Relaxed structures: I4/mmm Rb2HgO2(110) on R-3m Sb2Te3(0001)

2 cells of Rb2HgO2(110) on 5 of Sb2Te3(0001), with [1-11] along [10-10]; the film is strained by +1.0% and −4.7% in the plane and +1.1% along its normal. The learned potential PET-MAD placed the film on the substrate, for up to three pairs of terminations. DFT then relaxed up to 6 Å on each side of the interface, with the rest of the substrate held and the rest of the film rigid, and the same atoms of each slab alone.

The interface (14 Hg, 28 O, 28 Rb, 30 Sb and 45 Te atoms), relaxed in r2SCAN+rVV10:
145
Lattice="0 7.4168 0 -10.7052 -3.7084 0 0 0 64" pbc="T T F"
Te -8.559 0 7.517
Te -4.277 0 7.517
Te -10.701 3.709 7.517
Te -6.418 3.709 7.517
Te -2.136 3.709 7.517
Sb -8.56 -2.469 9.208
Sb -10.701 1.239 9.208
Sb -6.419 1.239 9.208
Sb -2.137 1.239 9.208
Sb -4.278 4.948 9.208
Te -10.703 -1.234 11.181
Te -6.421 -1.234 11.181
Te -8.562 2.474 11.181
Te -4.28 2.474 11.181
Te -2.139 6.183 11.181
Sb -8.564 0 13.148
Sb -4.282 0 13.148
Sb 0 0 13.148
Sb -6.423 3.708 13.148
Sb -2.141 3.708 13.148
Te -8.564 -2.472 14.849
Te -6.423 1.236 14.849
Te -2.141 1.236 14.849
Te -4.282 4.944 14.849
Te 0 4.944 14.849
Te -6.423 -1.236 17.878
Te -8.564 2.472 17.878
Te -4.282 2.472 17.878
Te 0 2.472 17.878
Te -2.141 6.181 17.878
Sb -8.564 0 19.579
Sb -4.282 0 19.579
Sb 0 0 19.579
Sb -6.423 3.708 19.579
Sb -2.141 3.708 19.579
Te -8.564 -2.472 21.553
Te -6.423 1.236 21.553
Te -2.141 1.236 21.553
Te -4.282 4.944 21.553
Te 0 4.944 21.553
Sb -6.423 -1.236 23.527
Sb -8.564 2.472 23.527
Sb -4.282 2.472 23.527
Sb 0 2.472 23.527
Sb -2.141 6.181 23.527
Te -8.564 0 25.228
Te -4.282 0 25.228
Te 0 0 25.228
Te -6.423 3.708 25.228
Te -2.141 3.708 25.228
Te -8.564 -2.472 28.257
Te -6.423 1.236 28.257
Te -2.141 1.236 28.257
Te -4.282 4.944 28.257
Te 0 4.944 28.257
Sb -6.423 -1.236 29.958
Sb -8.564 2.472 29.958
Sb -4.282 2.472 29.958
Sb 0 2.472 29.958
Sb -2.141 6.181 29.958
Te -0.005 0.003 31.939
Te -2.151 3.704 31.923
Te -8.561 -0.006 31.951
Te -4.288 -0.01 31.971
Te -6.423 3.694 31.954
Sb -8.558 -2.463 33.936
Sb -10.674 1.228 33.916
Sb -2.131 1.181 33.927
Sb -4.303 4.939 33.92
Sb -6.43 1.23 33.954
Te -4.283 2.439 35.638
Te -8.576 2.466 35.65
Te -0.003 2.465 35.621
Te -2.139 6.149 35.623
Te -6.431 -1.243 35.661
Rb -3.584 0.094 38.848
Rb -8.913 -1.786 38.883
O -6.378 -0.47 38.945
Hg -7.142 1.336 38.94
O -1.032 1.392 38.94
Hg -1.808 3.194 38.907
Rb -5.366 4.439 38.875
O -2.576 5 38.916
Rb -0.037 6.314 38.866
O -7.913 3.139 38.958
O -9.083 -1.39 41.767
Rb -6.278 -0.834 41.808
Hg -9.834 0.42 41.762
O -3.733 0.455 41.759
Rb -0.932 1.03 41.799
O -10.587 2.23 41.76
Hg -4.482 2.266 41.764
Rb -8.036 3.517 41.81
O -5.231 4.077 41.768
Rb -2.681 5.368 41.791
Rb -8.991 -1.76 44.697
O -6.486 -0.51 44.697
Rb -3.638 0.094 44.697
Hg -7.158 1.346 44.698
O -1.133 1.344 44.697
Rb -10.683 2.597 44.696
O -7.831 3.203 44.695
Hg -1.805 3.201 44.698
Rb -5.33 4.451 44.696
O -2.479 5.057 44.695
O -9.162 -1.438 47.621
Rb -6.314 -0.833 47.62
Hg -9.834 0.419 47.621
O -3.809 0.417 47.621
Rb -0.962 1.021 47.62
O -10.508 2.276 47.618
Hg -4.482 2.274 47.621
Rb -8.007 3.524 47.62
O -5.155 4.13 47.618
Rb -2.654 5.378 47.62
Rb -8.991 -1.76 50.544
O -6.486 -0.51 50.544
Rb -3.638 0.094 50.544
Hg -7.158 1.346 50.544
O -1.133 1.344 50.544
Rb -10.683 2.597 50.543
O -7.831 3.203 50.542
Hg -1.805 3.201 50.544
Rb -5.33 4.451 50.543
O -2.479 5.057 50.542
Rb -6.288 -0.833 53.446
Rb -0.935 1.021 53.446
Rb -8.037 3.52 53.444
Rb -2.684 5.375 53.444
O -9.094 -1.399 53.516
Hg -9.836 0.417 53.509
O -3.741 0.455 53.516
O -10.582 2.231 53.516
Hg -4.483 2.271 53.509
O -5.229 4.085 53.516
O -6.387 -0.46 56.334
Hg -7.161 1.34 56.345
O -1.034 1.394 56.334
O -7.937 3.14 56.331
Hg -1.808 3.194 56.345
O -2.584 4.994 56.331
Rb -8.929 -1.78 56.409
Rb -3.577 0.074 56.409
Rb -5.397 4.459 56.412
Rb -0.045 6.313 56.412

The strained slab of I4/mmm Rb2HgO2(110) alone (14 Hg, 28 O and 28 Rb atoms), relaxed in r2SCAN+rVV10:
70
Lattice="0 7.4168 0 -10.7052 -3.7084 0 0 0 30.72" pbc="T T F"
Rb -8.939 -1.767 6.569
O -6.398 -0.448 6.648
Rb -3.587 0.091 6.568
Hg -7.171 1.353 6.636
O -1.046 1.409 6.649
Hg -1.819 3.21 6.637
Rb -5.407 4.471 6.572
O -2.595 5.01 6.65
Rb -0.056 6.328 6.574
O -7.948 3.152 6.651
O -9.105 -1.388 9.465
Rb -6.299 -0.822 9.532
Hg -9.847 0.427 9.471
O -3.752 0.466 9.466
Rb -0.945 1.032 9.533
O -10.592 2.241 9.466
Hg -4.494 2.282 9.471
Rb -8.049 3.529 9.535
O -5.24 4.096 9.465
Rb -2.697 5.385 9.536
Rb -9.001 -1.752 12.437
O -6.496 -0.502 12.438
Rb -3.648 0.102 12.437
Hg -7.168 1.355 12.438
O -1.143 1.352 12.438
Rb -10.693 2.605 12.436
O -7.842 3.211 12.435
Hg -1.816 3.209 12.438
Rb -5.341 4.459 12.436
O -2.489 5.065 12.435
O -9.172 -1.429 15.361
Rb -6.325 -0.825 15.361
Hg -9.844 0.428 15.361
O -3.82 0.425 15.361
Rb -0.972 1.029 15.361
O -10.518 2.284 15.358
Hg -4.492 2.282 15.361
Rb -8.017 3.532 15.36
O -5.165 4.138 15.358
Rb -2.664 5.386 15.36
Rb -9.001 -1.752 18.284
O -6.496 -0.502 18.284
Rb -3.648 0.102 18.284
Hg -7.168 1.355 18.284
O -1.143 1.352 18.284
Rb -10.693 2.605 18.283
O -7.842 3.211 18.282
Hg -1.816 3.209 18.284
Rb -5.341 4.459 18.283
O -2.489 5.065 18.282
Rb -6.298 -0.825 21.186
Hg -9.846 0.425 21.25
Rb -0.946 1.029 21.186
Hg -4.493 2.279 21.25
Rb -8.047 3.529 21.184
Rb -2.695 5.383 21.184
O -9.104 -1.391 21.256
O -3.751 0.464 21.256
O -10.592 2.239 21.256
O -5.24 4.094 21.256
Rb -8.939 -1.772 24.149
O -6.397 -0.452 24.075
Rb -3.587 0.082 24.149
Hg -7.171 1.348 24.085
O -1.044 1.402 24.075
O -7.947 3.148 24.072
Hg -1.818 3.203 24.085
O -2.595 5.002 24.072
Rb -5.408 4.467 24.152
Rb -0.055 6.321 24.152
